Relaxed point defects in Hf4C8Sc6Bi (P2/m)

Each is one defect in a periodic cell, named by the atoms that it adds and removes. Nearby atoms may have rearranged, and its site needn't be the most stable one. Unless it was free, the lattice is the bulk crystal's, which may come from another functional.

One interstitial He atom (Bi4C32HeHf16Sc24), relaxed in r2SCAN with the lattice free:
77
Lattice="-3.8086 0 -15.4033 9.5627 6.6591 15.4027 9.5627 -6.659 15.4027" pbc="T T T"
He -1.903 -0.007 -8.575
Sc 1.884 -3.337 -5.16
Sc 1.884 -0.007 -5.156
Sc 1.884 3.324 -5.16
C 2.901 -1.672 -4.106
C -0.04 -0.007 -4.12
C 2.901 1.659 -4.106
Hf 3.833 -3.336 -2.655
Sc 0.959 -1.672 -2.651
Hf 3.832 -0.007 -2.653
Sc 0.959 1.659 -2.651
Hf 3.833 3.323 -2.655
C 4.775 -5.001 -1.351
C 4.775 4.988 -1.351
C 4.775 -1.671 -1.349
C 1.937 -0.007 -1.339
C 4.775 1.658 -1.349
Hf 2.875 -1.671 -0.01
Hf 2.875 1.658 -0.01
C 3.813 -3.336 1.316
C 3.813 -0.007 1.319
C 3.813 3.323 1.316
Sc 4.793 -1.672 2.629
Hf 1.918 -0.007 2.635
Sc 4.793 1.658 2.629
C 5.788 -3.331 4.094
C 2.846 -1.671 4.095
C 5.795 -0.007 4.095
C 2.846 1.658 4.095
C 5.788 3.318 4.094
Sc 3.879 -0.007 5.135
Sc 6.667 -4.993 5.151
Sc 6.684 -1.67 5.155
Sc 6.684 1.657 5.155
Sc 6.667 4.98 5.151
Bi 4.839 -1.672 7.694
Bi 10.492 -1.671 7.691
Bi 4.839 1.659 7.694
Bi 10.492 1.658 7.691
Sc 8.642 -4.998 10.222
Sc 8.63 -1.671 10.222
Sc 11.441 -0.007 10.241
Sc 8.63 1.658 10.222
Sc 8.642 4.985 10.222
C 9.523 -3.334 11.282
C 12.468 -1.67 11.287
C 9.52 -0.007 11.282
C 12.468 1.657 11.287
C 9.523 3.321 11.282
Sc 10.52 -1.671 12.75
Hf 13.397 -0.007 12.745
Sc 10.52 1.658 12.75
C 11.5 -3.336 14.062
C 11.5 -0.007 14.06
C 11.5 3.323 14.062
Hf 9.561 -3.335 15.391
Hf 12.439 -1.671 15.39
Hf 9.561 -0.007 15.391
Hf 12.439 1.658 15.39
Hf 9.561 3.322 15.391
Hf 9.561 6.653 15.391
C 10.539 -5.001 16.731
C 10.539 -1.671 16.729
C 13.376 -0.007 16.717
C 10.539 1.658 16.729
C 10.539 4.988 16.731
Hf 11.482 -3.336 18.033
Sc 14.354 -1.672 18.03
Hf 11.482 -0.007 18.031
Sc 14.354 1.659 18.03
Hf 11.482 3.323 18.033
C 12.414 -1.673 19.486
C 15.352 -0.007 19.502
C 12.414 1.66 19.486
Sc 13.432 -3.336 20.541
Sc 13.428 -0.007 20.537
Sc 13.432 3.323 20.541
